Relaxed structures from a DFT study of interstitial O at the coincidence interface of RuAl(110) with Ti(0001)

They can include metastable forms and reference structures, such as a clean host or a free molecule. Learned potentials proposed many of the starting structures, and made any amorphous part.

A slab (Al60ORu60Ti72, net moment 20.6 μB), relaxed in r2SCAN with the first 38 atoms held:
193
Lattice="8.9482 4.2182 0 -2.9827 12.6547 0 0 0 32.91" pbc="T T F"
Ti -0.05 1.439 13.501
Ti 7.728 8.187 13.545
Ti 4.975 8.47 13.54
Ti 6.72 10.925 13.5
Ti 3.974 11.203 13.536
Ti 5.659 13.474 13.548
Ti 2.778 13.701 13.467
Ti -0.127 13.909 13.457
Ti 6.041 5.853 13.583
Ti 3.259 6.085 13.623
Ti 0.498 6.358 13.594
Ti 2.273 8.807 13.621
Ti -0.477 9.043 13.622
Ti 1.592 3.727 13.684
Ti 1.17 11.446 13.688
Ti -1.696 11.624 13.747
Ti 4.458 3.516 13.753
Ti 4.365 16.001 13.763
Ru 5.856 7.551 15.637
Ru 5.816 11.782 15.647
Ru -0.094 3.385 15.675
Ru -0.136 7.584 15.672
Ru 2.866 7.565 15.673
Ru 2.815 11.728 15.696
Ru 5.859 3.344 15.783
Ru 2.894 3.369 15.753
Ru -0.166 11.747 15.761
Ru 5.826 15.987 15.783
Al 1.38 1.241 15.922
Al 1.354 13.876 15.913
Al 4.407 5.44 16.011
Al 7.379 5.45 15.969
Al 1.424 5.458 16.01
Al -1.681 9.682 16.003
Al 1.304 9.677 16.021
Al 4.324 9.673 15.977
Al 7.343 9.678 15.965
Al 4.301 13.88 15.953
O -0.141 13.93 5.286
Ti 1.51 2.221 6.287
Ti -0.316 12.343 6.406
Ti 1.306 14.634 6.356
Ti 7.631 6.664 6.541
Ti 4.833 6.89 6.526
Ti 2.021 7.153 6.54
Ti -0.781 7.362 6.508
Ti 6.481 9.238 6.521
Ti 3.688 9.459 6.525
Ti 0.853 9.72 6.545
Ti 5.34 11.827 6.498
Ti 4.165 14.417 6.521
Ti 5.996 4.282 6.559
Ti 0.352 4.777 6.555
Ti -1.921 9.941 6.55
Ti 2.526 12.038 6.622
Ti 5.812 16.707 6.624
Ti 3.181 4.572 6.653
Ti 0.119 1.499 8.724
Ti 6.713 10.853 8.741
Ti 5.538 13.443 8.738
Ti 2.718 13.706 8.746
Ti -0.089 13.914 8.727
Ti 4.564 3.568 8.82
Ti 1.713 3.767 8.784
Ti 6.191 5.902 8.764
Ti 3.381 6.193 8.81
Ti 0.588 6.381 8.771
Ti 7.848 8.271 8.794
Ti 5.054 8.491 8.785
Ti 2.235 8.771 8.792
Ti -0.575 8.947 8.79
Ti 3.909 11.072 8.766
Ti 1.024 11.322 8.796
Ti -1.722 11.538 8.812
Ti 4.38 16.013 8.843
Ti 1.466 2.196 11.202
Ti 7.581 6.614 11.223
Ti 4.802 6.871 11.242
Ti -0.784 7.385 11.224
Ti 6.475 9.269 11.242
Ti 3.678 9.507 11.235
Ti 5.333 11.856 11.193
Ti 2.499 12.056 11.234
Ti 4.205 14.397 11.229
Ti 1.339 14.629 11.202
Ti 5.966 4.26 11.321
Ti 3.145 4.505 11.329
Ti 0.353 4.778 11.286
Ti 2.002 7.152 11.269
Ti 0.884 9.751 11.265
Ti -1.916 9.951 11.251
Ti -0.306 12.266 11.267
Ti 5.828 16.69 11.308
Al 7.342 7.563 17.947
Ru -0.113 1.239 17.972
Al 1.373 3.343 17.967
Al 4.355 3.336 17.99
Ru -0.125 5.447 17.989
Ru 2.873 5.449 18.011
Ru 5.862 5.454 17.998
Al -1.633 7.554 17.954
Al 1.362 7.557 17.96
Al 4.356 7.56 17.951
Ru -0.149 9.662 18.012
Ru 2.851 9.664 18
Ru 5.839 9.665 17.98
Al -1.627 11.776 17.993
Al 1.355 11.771 17.971
Al 4.332 11.769 17.951
Ru -0.127 13.884 17.956
Ru 2.84 13.874 17.966
Ru 5.813 13.875 17.992
Al 4.347 15.992 17.998
Al 1.37 1.228 20.094
Ru -0.124 3.338 20.08
Ru 2.856 3.337 20.089
Ru 5.838 3.335 20.093
Al 1.364 5.448 20.11
Al 4.358 5.448 20.115
Al 7.341 5.448 20.106
Ru -0.133 7.553 20.077
Ru 2.858 7.555 20.077
Ru 5.844 7.558 20.074
Al -1.633 9.661 20.114
Al 1.36 9.66 20.114
Al 4.348 9.662 20.108
Al 7.329 9.665 20.105
Ru -0.129 11.772 20.09
Ru 2.851 11.771 20.084
Ru 5.83 11.771 20.077
Al 1.359 13.881 20.092
Al 4.334 13.88 20.103
Ru 5.837 15.991 20.093
Ru -0.124 1.229 22.212
Al 1.363 3.338 22.193
Al 4.346 3.337 22.197
Ru -0.128 5.447 22.215
Ru 2.856 5.448 22.216
Ru 5.841 5.448 22.215
Al -1.623 7.555 22.188
Al 1.363 7.555 22.187
Al 4.35 7.555 22.188
Al 7.33 7.556 22.19
Ru -0.13 9.662 22.217
Ru 2.855 9.663 22.216
Ru 5.838 9.664 22.215
Al -1.62 11.772 22.197
Al 1.363 11.772 22.195
Al 4.345 11.773 22.192
Ru -0.128 13.882 22.21
Ru 2.851 13.881 22.212
Ru 5.833 13.881 22.215
Al 4.346 15.991 22.198
Al 1.364 1.228 24.311
Ru -0.127 3.338 24.297
Ru 2.855 3.338 24.297
Ru 5.837 3.337 24.299
Al 1.364 5.447 24.315
Al 4.348 5.447 24.314
Al 7.331 5.447 24.312
Ru -0.129 7.554 24.293
Ru 2.855 7.555 24.293
Ru 5.839 7.556 24.295
Al -1.622 9.663 24.314
Al 1.362 9.663 24.315
Al 4.346 9.663 24.315
Al 7.329 9.664 24.315
Ru -0.129 11.773 24.298
Ru 2.853 11.772 24.297
Ru 5.836 11.772 24.295
Al 1.363 13.882 24.311
Al 4.343 13.882 24.313
Ru 5.837 15.992 24.299
Ru -0.127 1.228 26.407
Al 1.364 3.337 26.384
Al 4.346 3.337 26.385
Ru -0.128 5.446 26.409
Ru 2.856 5.446 26.408
Ru 5.839 5.446 26.409
Al -1.62 7.554 26.381
Al 1.363 7.555 26.379
Al 4.347 7.555 26.38
Al 7.33 7.555 26.382
Ru -0.13 9.662 26.408
Ru 2.854 9.662 26.409
Ru 5.838 9.663 26.409
Al -1.62 11.771 26.386
Al 1.362 11.771 26.384
Al 4.345 11.772 26.383
Ru -0.128 13.882 26.406
Ru 2.853 13.88 26.407
Ru 5.835 13.881 26.408
Al 4.346 15.991 26.386

A slab (Al60ORu60Ti72, net moment 19.8 μB), relaxed in r2SCAN with the first 38 atoms held:
193
Lattice="8.9482 4.2182 0 -2.9827 12.6547 0 0 0 32.91" pbc="T T F"
Ti -0.05 1.439 13.501
Ti 7.728 8.187 13.545
Ti 4.975 8.47 13.54
Ti 6.72 10.925 13.5
Ti 3.974 11.203 13.536
Ti 5.659 13.474 13.548
Ti 2.778 13.701 13.467
Ti -0.127 13.909 13.457
Ti 6.041 5.853 13.583
Ti 3.259 6.085 13.623
Ti 0.498 6.358 13.594
Ti 2.273 8.807 13.621
Ti -0.477 9.043 13.622
Ti 1.592 3.727 13.684
Ti 1.17 11.446 13.688
Ti -1.696 11.624 13.747
Ti 4.458 3.516 13.753
Ti 4.365 16.001 13.763
Ru 5.856 7.551 15.637
Ru 5.816 11.782 15.647
Ru -0.094 3.385 15.675
Ru -0.136 7.584 15.672
Ru 2.866 7.565 15.673
Ru 2.815 11.728 15.696
Ru 5.859 3.344 15.783
Ru 2.894 3.369 15.753
Ru -0.166 11.747 15.761
Ru 5.826 15.987 15.783
Al 1.38 1.241 15.922
Al 1.354 13.876 15.913
Al 4.407 5.44 16.011
Al 7.379 5.45 15.969
Al 1.424 5.458 16.01
Al -1.681 9.682 16.003
Al 1.304 9.677 16.021
Al 4.324 9.673 15.977
Al 7.343 9.678 15.965
Al 4.301 13.88 15.953
Ti 1.516 2.213 6.514
Ti 7.645 6.651 6.512
Ti 4.83 6.881 6.53
Ti 2.023 7.126 6.536
Ti -0.786 7.367 6.516
Ti 6.493 9.223 6.527
Ti 3.681 9.455 6.525
Ti 0.881 9.702 6.537
Ti -1.93 9.942 6.522
Ti 5.338 11.82 6.499
Ti 2.509 12.052 6.511
Ti -0.307 12.278 6.541
Ti 4.188 14.4 6.515
Ti 1.356 14.639 6.521
Ti 5.999 4.296 6.556
Ti 3.183 4.542 6.561
Ti 0.366 4.779 6.551
Ti 5.83 16.716 6.557
Ti 6.709 10.844 8.742
Ti 3.889 11.078 8.739
Ti 5.565 13.433 8.745
Ti 2.745 13.664 8.74
Ti 0.078 1.472 8.754
Ti 4.551 3.585 8.815
Ti 1.739 3.805 8.802
Ti 6.204 5.919 8.766
Ti 3.38 6.156 8.787
Ti 0.572 6.391 8.778
Ti 7.867 8.252 8.779
Ti 5.052 8.492 8.782
Ti 2.238 8.73 8.796
Ti -0.573 8.971 8.778
Ti 1.073 11.314 8.781
Ti -1.745 11.54 8.807
Ti -0.085 13.896 8.751
Ti 4.38 16 8.816
Ti 1.462 2.2 11.226
Ti 7.579 6.623 11.224
Ti 4.795 6.871 11.242
Ti -0.787 7.393 11.222
Ti 6.479 9.265 11.239
Ti 3.678 9.512 11.232
Ti 5.327 11.85 11.19
Ti 2.502 12.054 11.226
Ti 4.213 14.399 11.232
Ti 1.352 14.634 11.217
Ti 5.975 4.261 11.32
Ti 3.152 4.508 11.322
Ti 0.347 4.779 11.287
Ti 2.005 7.14 11.267
Ti 0.888 9.743 11.264
Ti -1.913 9.948 11.253
Ti -0.303 12.254 11.272
Ti 5.828 16.686 11.3
Al 4.357 7.561 17.949
Al 7.343 7.563 17.947
Ru -0.113 1.239 17.973
Al 1.374 3.343 17.969
Al 4.355 3.337 17.992
Ru -0.124 5.448 17.989
Ru 2.874 5.449 18.01
Ru 5.862 5.454 17.997
Al -1.633 7.554 17.952
Al 1.363 7.557 17.958
Ru -0.149 9.663 18.012
Ru 2.852 9.665 18
Ru 5.839 9.665 17.98
Al -1.629 11.776 17.993
Al 1.355 11.771 17.97
Al 4.332 11.77 17.952
Ru -0.127 13.885 17.956
Ru 2.839 13.874 17.966
Ru 5.812 13.876 17.991
Al 4.345 15.992 17.999
Al 1.371 1.23 20.096
Ru -0.121 3.34 20.083
Ru 2.857 3.338 20.094
Ru 5.836 3.337 20.098
Al 4.358 5.449 20.114
Al 1.367 5.45 20.11
Al 7.339 5.451 20.106
Ru -0.13 7.556 20.073
Ru 2.86 7.558 20.075
Ru 5.844 7.56 20.072
Al -1.634 9.664 20.112
Al 1.363 9.664 20.114
Al 4.349 9.666 20.109
Al 7.329 9.667 20.105
Ru -0.129 11.775 20.088
Ru 2.849 11.776 20.083
Ru 5.832 11.773 20.074
Al 1.357 13.884 20.097
Al 4.33 13.881 20.103
Ru 5.833 15.994 20.095
Ru -0.126 1.232 22.209
Al 1.372 3.341 22.203
Al 4.344 3.338 22.215
Ru 2.861 5.448 22.216
Ru 5.838 5.447 22.216
Ru -0.125 5.451 22.212
Al -1.619 7.559 22.18
Al 1.371 7.56 22.183
Al 4.353 7.558 22.182
Al 7.326 7.56 22.186
Ru -0.129 9.665 22.212
Ru 2.858 9.668 22.218
Ru 5.842 9.669 22.217
Al -1.621 11.775 22.188
Al 1.36 11.774 22.192
Al 4.344 11.777 22.184
Ru -0.13 13.886 22.22
Ru 2.845 13.885 22.217
Ru 5.831 13.884 22.21
Al 4.332 15.992 22.206
Al 1.349 1.231 24.315
Ru -0.125 3.34 24.282
Ru 2.863 3.344 24.344
Ru 5.825 3.342 24.345
Al 1.369 5.444 24.302
Al 4.351 5.448 24.306
Al 7.326 5.442 24.3
Ru -0.123 7.559 24.278
Ru 2.868 7.552 24.3
Ru 5.84 7.552 24.305
Al -1.623 9.66 24.305
Al 1.363 9.665 24.313
Al 4.354 9.677 24.324
Al 7.344 9.666 24.322
Ru -0.144 11.771 24.288
Ru 2.851 11.772 24.285
Ru 5.844 11.772 24.279
Al 1.354 13.874 24.326
Al 4.343 13.88 24.304
Ru 5.829 15.988 24.283
Ru -0.192 1.218 26.398
Al 4.34 3.124 26.441
Al 1.335 3.298 26.368
Ru -0.055 5.464 26.401
Ru 2.878 5.504 26.449
Al -1.585 7.553 26.376
Al 1.374 7.606 26.378
Al 7.353 7.606 26.389
Al 4.353 7.673 26.355
Ru -0.143 9.672 26.401
Ru 2.843 9.702 26.409
Ru 5.883 9.69 26.411
Al -1.679 11.741 26.39
Al 4.378 11.733 26.38
Al 1.339 11.761 26.386
Ru -0.195 13.805 26.412
Ru 2.888 13.796 26.407
Ru 5.831 13.845 26.399
Al 4.354 15.942 26.369
Ru 5.829 5.507 26.454
O 4.353 4.592 27.467

A slab (Al60ORu60Ti72, net moment 16.8 μB), relaxed in r2SCAN with the first 38 atoms held:
193
Lattice="8.9482 4.2182 0 -2.9827 12.6547 0 0 0 32.91" pbc="T T F"
Ti -0.05 1.439 13.501
Ti 7.728 8.187 13.545
Ti 4.975 8.47 13.54
Ti 6.72 10.925 13.5
Ti 3.974 11.203 13.536
Ti 5.659 13.474 13.548
Ti 2.778 13.701 13.467
Ti -0.127 13.909 13.457
Ti 6.041 5.853 13.583
Ti 3.259 6.085 13.623
Ti 0.498 6.358 13.594
Ti 2.273 8.807 13.621
Ti -0.477 9.043 13.622
Ti 1.592 3.727 13.684
Ti 1.17 11.446 13.688
Ti -1.696 11.624 13.747
Ti 4.458 3.516 13.753
Ti 4.365 16.001 13.763
Ru 5.856 7.551 15.637
Ru 5.816 11.782 15.647
Ru -0.094 3.385 15.675
Ru -0.136 7.584 15.672
Ru 2.866 7.565 15.673
Ru 2.815 11.728 15.696
Ru 5.859 3.344 15.783
Ru 2.894 3.369 15.753
Ru -0.166 11.747 15.761
Ru 5.826 15.987 15.783
Al 1.38 1.241 15.922
Al 1.354 13.876 15.913
Al 4.407 5.44 16.011
Al 7.379 5.45 15.969
Al 1.424 5.458 16.01
Al -1.681 9.682 16.003
Al 1.304 9.677 16.021
Al 4.324 9.673 15.977
Al 7.343 9.678 15.965
Al 4.301 13.88 15.953
O 2.678 8.387 6.185
Ti 1.027 9.605 6.261
Ti 1.725 6.697 6.361
Ti 5.463 11.956 6.352
Ti 1.545 2.091 6.527
Ti 0.219 4.538 6.512
Ti 7.524 6.624 6.541
Ti -1.809 9.955 6.477
Ti 2.602 12.13 6.512
Ti -0.202 12.197 6.538
Ti 1.364 14.653 6.497
Ti 5.831 16.705 6.534
Ti 5.931 4.315 6.585
Ti 3.212 4.527 6.603
Ti 4.438 7.117 6.634
Ti 6.496 9.151 6.578
Ti 3.944 9.809 6.597
Ti 4.223 14.431 6.593
Ti -0.792 7.313 6.686
Ti 2.285 8.529 8.507
Ti 0.036 1.476 8.742
Ti 6.096 5.945 8.727
Ti -0.457 9.02 8.745
Ti 1.204 11.16 8.671
Ti 5.679 13.454 8.731
Ti -0.045 13.83 8.744
Ti 1.719 3.761 8.764
Ti 6.596 10.836 8.755
Ti 3.945 11.262 8.837
Ti -1.727 11.565 8.783
Ti 2.714 13.69 8.776
Ti 4.39 16.056 8.829
Ti 4.529 3.529 8.858
Ti 3.34 6.079 8.903
Ti 0.53 6.272 8.855
Ti 7.835 8.247 8.88
Ti 5.036 8.492 8.897
Ti 1.455 2.186 11.219
Ti 7.558 6.6 11.227
Ti 2.007 7.176 11.207
Ti -0.808 7.39 11.224
Ti 3.644 9.525 11.193
Ti 0.936 9.72 11.178
Ti -1.891 9.959 11.243
Ti 5.331 11.864 11.203
Ti 2.483 12.084 11.249
Ti 4.221 14.393 11.22
Ti 1.35 14.643 11.24
Ti 5.967 4.265 11.315
Ti 3.136 4.5 11.343
Ti 0.364 4.766 11.295
Ti 4.795 6.862 11.264
Ti 6.479 9.287 11.257
Ti -0.286 12.222 11.256
Ti 5.853 16.678 11.296
Al 7.341 7.563 17.947
Al 4.332 11.769 17.95
Ru -0.113 1.239 17.972
Al 1.373 3.343 17.967
Al 4.355 3.336 17.99
Ru -0.125 5.447 17.989
Ru 2.873 5.449 18.011
Ru 5.862 5.454 17.998
Al -1.633 7.553 17.953
Al 1.361 7.557 17.96
Al 4.357 7.56 17.952
Ru -0.148 9.662 18.012
Ru 2.851 9.664 18
Ru 5.839 9.665 17.98
Al -1.627 11.776 17.993
Al 1.355 11.771 17.971
Ru -0.127 13.884 17.956
Ru 2.841 13.874 17.966
Ru 5.813 13.875 17.992
Al 4.347 15.992 17.998
Al 1.37 1.228 20.094
Ru -0.124 3.339 20.08
Ru 2.856 3.337 20.089
Ru 5.839 3.336 20.093
Al 1.364 5.449 20.111
Al 4.358 5.448 20.115
Al 7.341 5.448 20.106
Ru -0.133 7.554 20.077
Ru 2.858 7.555 20.077
Ru 5.844 7.558 20.075
Al -1.633 9.661 20.114
Al 1.36 9.661 20.115
Al 4.348 9.662 20.108
Al 7.328 9.666 20.105
Ru -0.129 11.772 20.09
Ru 2.851 11.771 20.084
Ru 5.83 11.771 20.077
Al 1.359 13.882 20.093
Al 4.334 13.88 20.103
Ru 5.837 15.992 20.093
Ru -0.124 1.229 22.212
Al 1.363 3.338 22.193
Al 4.346 3.338 22.197
Ru -0.128 5.447 22.215
Ru 2.856 5.448 22.216
Ru 5.842 5.448 22.215
Al -1.623 7.556 22.188
Al 1.363 7.556 22.187
Al 4.35 7.556 22.188
Al 7.331 7.556 22.19
Ru -0.13 9.663 22.217
Ru 2.855 9.663 22.217
Ru 5.838 9.665 22.215
Al -1.62 11.773 22.197
Al 1.363 11.772 22.195
Al 4.345 11.773 22.192
Ru -0.128 13.883 22.21
Ru 2.851 13.882 22.212
Ru 5.833 13.881 22.215
Al 4.346 15.992 22.199
Al 1.364 1.229 24.311
Ru -0.127 3.339 24.297
Ru 2.855 3.338 24.298
Ru 5.837 3.338 24.299
Al 1.364 5.447 24.315
Al 4.348 5.447 24.314
Al 7.331 5.447 24.313
Ru -0.129 7.555 24.293
Ru 2.855 7.556 24.293
Ru 5.839 7.556 24.295
Al -1.622 9.664 24.315
Al 1.362 9.663 24.315
Al 4.347 9.664 24.315
Al 7.329 9.665 24.315
Ru -0.129 11.773 24.298
Ru 2.853 11.772 24.297
Ru 5.836 11.772 24.296
Al 1.363 13.883 24.311
Al 4.344 13.882 24.313
Ru 5.837 15.992 24.299
Ru -0.127 1.229 26.408
Al 1.364 3.338 26.384
Al 4.346 3.337 26.385
Ru -0.128 5.447 26.409
Ru 2.856 5.447 26.409
Ru 5.839 5.447 26.409
Al -1.62 7.555 26.381
Al 1.363 7.555 26.379
Al 4.347 7.555 26.38
Al 7.33 7.556 26.383
Ru -0.129 9.663 26.409
Ru 2.855 9.663 26.409
Ru 5.838 9.664 26.41
Al -1.62 11.772 26.386
Al 1.363 11.772 26.384
Al 4.345 11.772 26.383
Ru -0.128 13.882 26.407
Ru 2.853 13.881 26.407
Ru 5.835 13.882 26.409
Al 4.346 15.991 26.386

A slab (Al60ORu60Ti72, net moment 22.2 μB), relaxed in r2SCAN with the first 38 atoms held:
193
Lattice="8.9482 4.2182 0 -2.9827 12.6547 0 0 0 32.91" pbc="T T F"
Ti -0.05 1.439 13.501
Ti 7.728 8.187 13.545
Ti 4.975 8.47 13.54
Ti 6.72 10.925 13.5
Ti 3.974 11.203 13.536
Ti 5.659 13.474 13.548
Ti 2.778 13.701 13.467
Ti -0.127 13.909 13.457
Ti 6.041 5.853 13.583
Ti 3.259 6.085 13.623
Ti 0.498 6.358 13.594
Ti 2.273 8.807 13.621
Ti -0.477 9.043 13.622
Ti 1.592 3.727 13.684
Ti 1.17 11.446 13.688
Ti -1.696 11.624 13.747
Ti 4.458 3.516 13.753
Ti 4.365 16.001 13.763
Ru 5.856 7.551 15.637
Ru 5.816 11.782 15.647
Ru -0.094 3.385 15.675
Ru -0.136 7.584 15.672
Ru 2.866 7.565 15.673
Ru 2.815 11.728 15.696
Ru 5.859 3.344 15.783
Ru 2.894 3.369 15.753
Ru -0.166 11.747 15.761
Ru 5.826 15.987 15.783
Al 1.38 1.241 15.922
Al 1.354 13.876 15.913
Al 4.407 5.44 16.011
Al 7.379 5.45 15.969
Al 1.424 5.458 16.01
Al -1.681 9.682 16.003
Al 1.304 9.677 16.021
Al 4.324 9.673 15.977
Al 7.343 9.678 15.965
Al 4.301 13.88 15.953
Ti 1.516 2.213 6.513
Ti 0.365 4.78 6.549
Ti 7.645 6.651 6.511
Ti 4.83 6.881 6.528
Ti 2.022 7.127 6.534
Ti -0.786 7.367 6.515
Ti 6.493 9.224 6.526
Ti 3.681 9.455 6.524
Ti 0.881 9.703 6.536
Ti -1.93 9.942 6.521
Ti 5.337 11.82 6.498
Ti 2.509 12.052 6.509
Ti -0.307 12.278 6.54
Ti 4.188 14.401 6.514
Ti 1.356 14.64 6.52
Ti 5.998 4.296 6.555
Ti 3.182 4.543 6.56
Ti 5.83 16.717 6.556
Ti 6.708 10.845 8.741
Ti 3.888 11.079 8.738
Ti 5.565 13.433 8.744
Ti 2.745 13.665 8.739
Ti -0.085 13.896 8.75
Ti 0.078 1.472 8.753
Ti 4.552 3.586 8.814
Ti 1.738 3.805 8.802
Ti 6.204 5.919 8.766
Ti 3.38 6.157 8.786
Ti 0.572 6.391 8.777
Ti 7.867 8.252 8.778
Ti 5.052 8.492 8.781
Ti 2.238 8.731 8.796
Ti -0.573 8.972 8.777
Ti 1.074 11.314 8.78
Ti -1.745 11.54 8.807
Ti 4.38 16 8.815
Ti 1.462 2.2 11.226
Ti 7.579 6.623 11.224
Ti 4.794 6.87 11.241
Ti -0.788 7.393 11.222
Ti 6.479 9.264 11.239
Ti 3.678 9.512 11.232
Ti 5.327 11.85 11.189
Ti 2.502 12.054 11.225
Ti 4.212 14.399 11.231
Ti 1.352 14.634 11.217
Ti 5.975 4.261 11.319
Ti 3.152 4.508 11.321
Ti 0.348 4.778 11.287
Ti 2.005 7.14 11.266
Ti 0.888 9.743 11.263
Ti -1.913 9.948 11.252
Ti -0.303 12.254 11.271
Ti 5.828 16.686 11.3
Al 7.343 7.563 17.949
Ru -0.112 1.238 17.973
Al 1.374 3.343 17.969
Al 4.356 3.336 17.992
Ru -0.124 5.447 17.988
Ru 2.874 5.448 18.011
Ru 5.863 5.454 17.997
Al -1.634 7.554 17.954
Al 1.363 7.557 17.96
Al 4.357 7.56 17.951
Ru -0.15 9.662 18.012
Ru 2.851 9.664 17.999
Ru 5.839 9.665 17.979
Al -1.628 11.775 17.995
Al 1.353 11.771 17.973
Al 4.331 11.769 17.951
Ru -0.128 13.884 17.956
Ru 2.839 13.873 17.964
Ru 5.812 13.875 17.991
Al 4.347 15.991 18
Al 1.37 1.228 20.095
Ru -0.122 3.338 20.085
Ru 2.857 3.336 20.094
Ru 5.838 3.336 20.099
Al 1.366 5.448 20.11
Al 4.36 5.447 20.114
Al 7.34 5.448 20.106
Ru -0.132 7.553 20.076
Ru 2.859 7.553 20.076
Ru 5.845 7.557 20.074
Al -1.635 9.662 20.114
Al 1.359 9.661 20.111
Al 4.348 9.662 20.102
Al 7.33 9.665 20.102
Ru -0.132 11.772 20.095
Ru 2.85 11.772 20.083
Ru 5.829 11.773 20.076
Al 1.36 13.881 20.092
Al 4.332 13.881 20.102
Ru 5.836 15.992 20.098
Ru -0.125 1.233 22.212
Al 1.373 3.338 22.205
Al 4.348 3.338 22.207
Ru -0.126 5.445 22.213
Ru 2.86 5.449 22.217
Ru 5.843 5.445 22.217
Al -1.62 7.557 22.185
Al 1.361 7.554 22.184
Al 4.354 7.556 22.185
Al 7.33 7.558 22.19
Ru -0.132 9.665 22.214
Ru 2.855 9.659 22.207
Ru 5.839 9.669 22.206
Al -1.63 11.773 22.209
Al 1.364 11.771 22.194
Al 4.341 11.773 22.189
Ru -0.127 13.88 22.21
Ru 2.85 13.886 22.213
Ru 5.83 13.88 22.216
Al 4.344 15.992 22.209
Al 1.364 1.229 24.303
Ru -0.12 3.342 24.302
Ru 2.869 3.338 24.319
Ru 5.838 3.338 24.325
Al 1.366 5.448 24.312
Al 4.351 5.457 24.313
Al 7.329 5.458 24.31
Ru -0.129 7.555 24.287
Ru 2.854 7.56 24.289
Ru 5.841 7.564 24.292
Al -1.623 9.664 24.312
Al 1.363 9.663 24.31
Al 4.347 9.664 24.304
Al 7.328 9.666 24.309
Ru -0.135 11.771 24.303
Ru 2.851 11.766 24.293
Ru 5.838 11.769 24.291
Al 1.366 13.873 24.308
Al 4.34 13.873 24.311
Ru 5.824 15.993 24.32
Ru -0.112 1.234 26.398
Al 1.364 3.348 26.404
Ru -0.145 5.441 26.406
Ru 5.844 5.422 26.386
Ru 2.841 5.456 26.402
Al 4.372 7.531 26.357
Al 7.305 7.545 26.365
Al -1.607 7.561 26.376
Al 1.35 7.551 26.375
Ru 2.868 9.645 26.405
Ru -0.112 9.671 26.406
Ru 5.824 9.684 26.406
Al -1.619 11.764 26.406
Al 1.387 11.784 26.366
Al 4.32 11.797 26.359
Ru -0.141 13.879 26.396
Ru 2.849 13.907 26.385
Ru 5.849 13.875 26.401
Al 4.266 3.342 26.505
Al 4.427 15.989 26.506
O 5.838 3.338 27.435
